Relaxed structures from a DFT study of one Ne atom on free-standing monolayer h-BN with a single N vacancy; the relaxed defect's two sides differ

They can include metastable forms, forms that only their symmetry keeps from distorting, and reference structures, such as a clean host or a free molecule. Many lattices were held, and may come from another functional. Learned potentials proposed many of the starting structures, and made any amorphous part.

A sheet (36 B, 35 N and 1 Ne atoms, net moment 1 μB), relaxed in r2SCAN+rVV10:
72
Lattice="14.9898 0 0 -7.4949 12.9816 0 0 0 14" pbc="T T F"
B 7.496 11.573 5.435
N 7.496 8.67 5.641
N -6.26 10.855 5.612
N 6.262 10.855 5.612
B 0.001 2.925 5.744
N 0.001 4.359 5.718
B -1.248 5.074 5.734
B 1.25 5.074 5.733
N -1.25 6.517 5.748
N 1.252 6.517 5.747
N 6.246 6.501 5.732
N 8.745 6.501 5.732
B 5 7.229 5.736
B 7.496 7.223 5.7
B 9.992 7.229 5.736
N -5.004 8.677 5.725
N 5.006 8.677 5.726
B 6.256 9.4 5.66
B 8.736 9.4 5.659
N -1.211 2.161 5.771
N 1.213 2.161 5.771
B 2.473 2.883 5.793
B 12.518 2.883 5.794
N -2.486 4.334 5.754
N 2.488 4.334 5.753
N 4.99 4.334 5.805
N 7.496 4.335 5.816
N 10.002 4.334 5.806
B 3.741 5.058 5.769
B 6.243 5.056 5.785
B 8.748 5.056 5.785
B 11.251 5.058 5.77
N -3.746 6.506 5.753
N 3.748 6.506 5.752
B -2.501 7.236 5.762
B 0.001 7.239 5.766
B 2.502 7.236 5.761
N -2.504 8.68 5.793
N 0.001 8.682 5.814
N 2.506 8.68 5.793
B -3.757 9.401 5.782
B -1.253 9.401 5.836
B 1.255 9.401 5.836
B 3.759 9.401 5.783
N -3.768 10.844 5.841
N 3.77 10.844 5.842
B -5.025 11.562 5.804
B 5.027 11.562 5.806
N 2.388 0.012 5.947
N 4.955 0.019 5.937
N 7.496 0.02 5.937
N 10.037 0.019 5.938
N 12.604 0.013 5.949
B 1.087 0.719 5.925
B 3.678 0.73 5.929
B 6.227 0.733 5.93
B 8.765 0.733 5.93
B 11.314 0.73 5.931
B 13.905 0.719 5.926
N 3.72 2.17 5.878
N 6.237 2.174 5.902
N 8.755 2.174 5.903
N 11.272 2.17 5.879
B 4.981 2.89 5.864
B 7.496 2.891 5.876
B 10.011 2.89 5.865
N -1.257 10.844 5.895
N 1.259 10.844 5.895
B -2.516 11.56 5.902
B 0.001 11.56 5.915
B 2.518 11.56 5.903
Ne 7.466 10.312 8.565

A sheet (36 B, 35 N and 1 Ne atoms, net moment 1 μB), relaxed in r2SCAN+rVV10:
72
Lattice="14.9898 0 0 -7.4949 12.9816 0 0 0 14" pbc="T T F"
B 7.498 11.576 5.431
N 7.497 8.673 5.628
B 6.257 9.403 5.649
N -6.259 10.858 5.61
N 6.264 10.858 5.604
B 0.002 2.927 5.732
N -2.485 4.337 5.745
N 2.49 4.336 5.743
N 0.002 4.362 5.706
B -1.247 5.076 5.723
B 1.252 5.076 5.722
N -3.745 6.508 5.742
N -1.248 6.52 5.737
N 1.254 6.52 5.736
N 3.75 6.508 5.741
N 6.248 6.504 5.719
N 8.747 6.504 5.72
B 5.001 7.231 5.723
B 7.497 7.226 5.687
B 9.994 7.231 5.725
N -5.002 8.68 5.716
N 5.008 8.68 5.714
B 8.738 9.403 5.651
N -1.21 2.163 5.762
N 1.214 2.163 5.76
B 2.475 2.885 5.784
B 12.52 2.886 5.786
N 4.991 4.336 5.795
N 7.497 4.337 5.806
N 10.003 4.336 5.796
B 3.742 5.06 5.758
B 6.245 5.058 5.773
B 8.75 5.058 5.774
B 11.252 5.06 5.76
B -2.499 7.239 5.752
B 0.003 7.241 5.757
B 2.504 7.239 5.751
N -2.503 8.683 5.786
N 0.003 8.684 5.808
N 2.508 8.683 5.784
B -3.755 9.403 5.776
B -1.251 9.404 5.831
B 1.256 9.404 5.83
B 3.76 9.404 5.774
N -3.767 10.846 5.839
N 3.772 10.846 5.836
B -5.023 11.564 5.801
B 5.029 11.565 5.8
N 2.39 0.015 5.943
N 4.957 0.021 5.936
N 7.497 0.022 5.936
N 10.038 0.021 5.935
N 12.605 0.015 5.943
B 1.088 0.721 5.917
B 3.68 0.733 5.926
B 6.228 0.735 5.928
B 8.767 0.735 5.927
B 11.315 0.733 5.926
B 13.905 0.722 5.919
N 3.721 2.172 5.871
N 6.238 2.177 5.897
N 8.757 2.177 5.897
N 11.273 2.172 5.872
B 4.982 2.892 5.857
B 7.497 2.894 5.869
B 10.012 2.893 5.857
N -1.255 10.846 5.894
N 1.26 10.846 5.893
B -2.515 11.562 5.901
B 0.003 11.562 5.914
B 2.52 11.562 5.899
Ne 7.333 10.198 8.569

A sheet (36 B, 35 N and 1 Ne atoms, net moment 1 μB), relaxed in r2SCAN+rVV10:
72
Lattice="14.9898 0 0 -7.4949 12.9816 0 0 0 14" pbc="T T F"
Ne -0.079 1.619 5.425
B 7.496 11.535 8.068
N 6.262 10.817 8.246
N 8.729 10.817 8.246
N 0.001 4.321 8.335
B 7.496 7.185 8.33
N 7.496 8.632 8.272
B 6.255 9.362 8.29
B 8.736 9.362 8.29
N -1.211 2.123 8.396
N 1.213 2.123 8.396
B 2.473 2.845 8.418
B 12.518 2.846 8.419
B 0.001 2.886 8.365
N 2.488 4.296 8.375
N 4.99 4.296 8.431
N 7.496 4.297 8.446
N 10.002 4.296 8.432
N 12.503 4.296 8.376
B -1.249 5.036 8.352
B 1.25 5.036 8.351
B 3.741 5.02 8.393
B 6.243 5.018 8.413
B 8.748 5.018 8.413
B 11.251 5.02 8.393
N -1.25 6.479 8.364
N 1.252 6.479 8.364
N 3.748 6.468 8.375
N 6.246 6.463 8.361
N 8.745 6.463 8.361
N 11.244 6.468 8.375
B -2.501 7.198 8.381
B 0.001 7.201 8.382
B 2.502 7.198 8.381
B 4.999 7.191 8.362
B 9.992 7.191 8.361
N -2.504 8.642 8.412
N 0.001 8.644 8.432
N 2.506 8.642 8.413
N 5.006 8.639 8.352
N 9.986 8.639 8.351
B -3.757 9.363 8.406
B 3.758 9.363 8.406
B -5.025 11.524 8.433
B 5.026 11.524 8.434
N 3.72 2.132 8.504
N 6.237 2.136 8.531
N 8.755 2.136 8.531
N 11.272 2.132 8.505
B 4.981 2.852 8.491
B 7.496 2.853 8.505
B 10.011 2.852 8.492
B -1.253 9.363 8.456
B 1.255 9.363 8.456
N -3.768 10.806 8.467
N -1.257 10.806 8.518
N 1.258 10.806 8.519
N 3.77 10.806 8.468
B -2.516 11.522 8.527
B 0.001 11.522 8.541
B 2.518 11.522 8.528
B 1.087 0.682 8.553
B 3.678 0.692 8.557
B 6.227 0.695 8.558
B 8.765 0.695 8.558
B 11.313 0.692 8.557
B 13.904 0.682 8.552
N -5.107 12.956 8.575
N -2.54 12.963 8.564
N 0.001 12.963 8.565
N 2.541 12.963 8.565
N 5.109 12.957 8.575
